Relaxed point defects in Sc2Zn3Ga3 (Pmmm)

Each is one defect in a periodic cell, named by the atoms that it adds and removes. Nearby atoms may have rearranged, and its site needn't be the most stable one. Unless it was free, the lattice is the bulk crystal's, which may come from another functional.

One interstitial Cl atom (ClGa24Sc16Zn24), relaxed in r2SCAN with the lattice free:
65
Lattice="8.1292 0 8.0242 0 8.2277 -8.0242 -16.2585 16.4554 -16.0483" pbc="T T T"
Sc -12.197 20.566 -18.162
Zn -14.219 18.516 -17.679
Zn -11.897 18.516 -16.241
Zn -8.573 18.516 -16.079
Ga -10.183 20.66 -16.108
Zn -8.202 22.648 -16.114
Sc -8.106 16.477 -14.112
Sc -12.294 16.558 -14.098
Zn -10.205 18.516 -14.104
Sc -8.106 20.554 -14.112
Zn -6.09 18.516 -13.892
Ga -12.127 14.415 -12.116
Ga -8.181 14.389 -12.116
Ga -10.17 16.398 -12.122
Ga -6.09 16.441 -12.11
Ga -8.151 18.516 -12.112
Ga -6.09 20.591 -12.11
Ga -6.09 12.685 -12.012
Sc -8.075 12.289 -10.083
Sc -4.104 12.289 -10.083
Zn -10.154 14.402 -10.07
Zn -6.09 14.424 -10.108
Sc -8.111 16.466 -10.138
Sc -4.068 16.466 -10.138
Zn -6.09 10.288 -8.44
Zn -0.282 10.288 -8.217
Ga -6.09 16.195 -8.224
Zn -3.606 10.288 -8.055
Ga -1.996 12.432 -8.083
Ga -6.09 12.777 -8.057
Zn -3.977 14.42 -8.09
Zn -0.072 14.384 -8.09
Ga -2.054 16.372 -8.083
Zn -2.025 14.402 -6.152
Sc -4.073 8.25 -6.088
Sc 0.114 8.33 -6.074
Zn -1.974 10.288 -6.08
Sc 0.114 12.246 -6.074
Sc -4.073 12.327 -6.088
Zn -6.09 14.432 -6.073
Ga -3.998 6.161 -4.092
Ga -0.052 6.187 -4.092
Ga -2.009 8.17 -4.098
Ga -4.028 10.288 -4.088
Ga -2.009 12.406 -4.098
Ga 2.04 7.891 -3.988
Ga -0.331 10.288 -3.994
Zn 2.04 10.288 -2.935
Sc 0.018 4.111 -2.114
Zn 2.04 6.153 -2.084
Sc 0.055 8.287 -2.059
Sc 4.025 8.287 -2.059
Zn -2.063 10.288 -2.114
Zn -2.025 6.174 -2.046
Ga 2.04 4.381 -0.2
Zn 4.152 6.156 -0.065
Ga 6.133 8.144 -0.059
Ga 2.04 7.8 -0.033
Cl 2.04 2.06 1.852
Zn 6.104 6.174 1.872
Sc 3.965 4.019 1.95
Zn 2.04 6.144 1.952
Ga 6.088 4.178 3.926
Ga 4.411 2.06 4.03
Zn 6.143 2.06 5.91
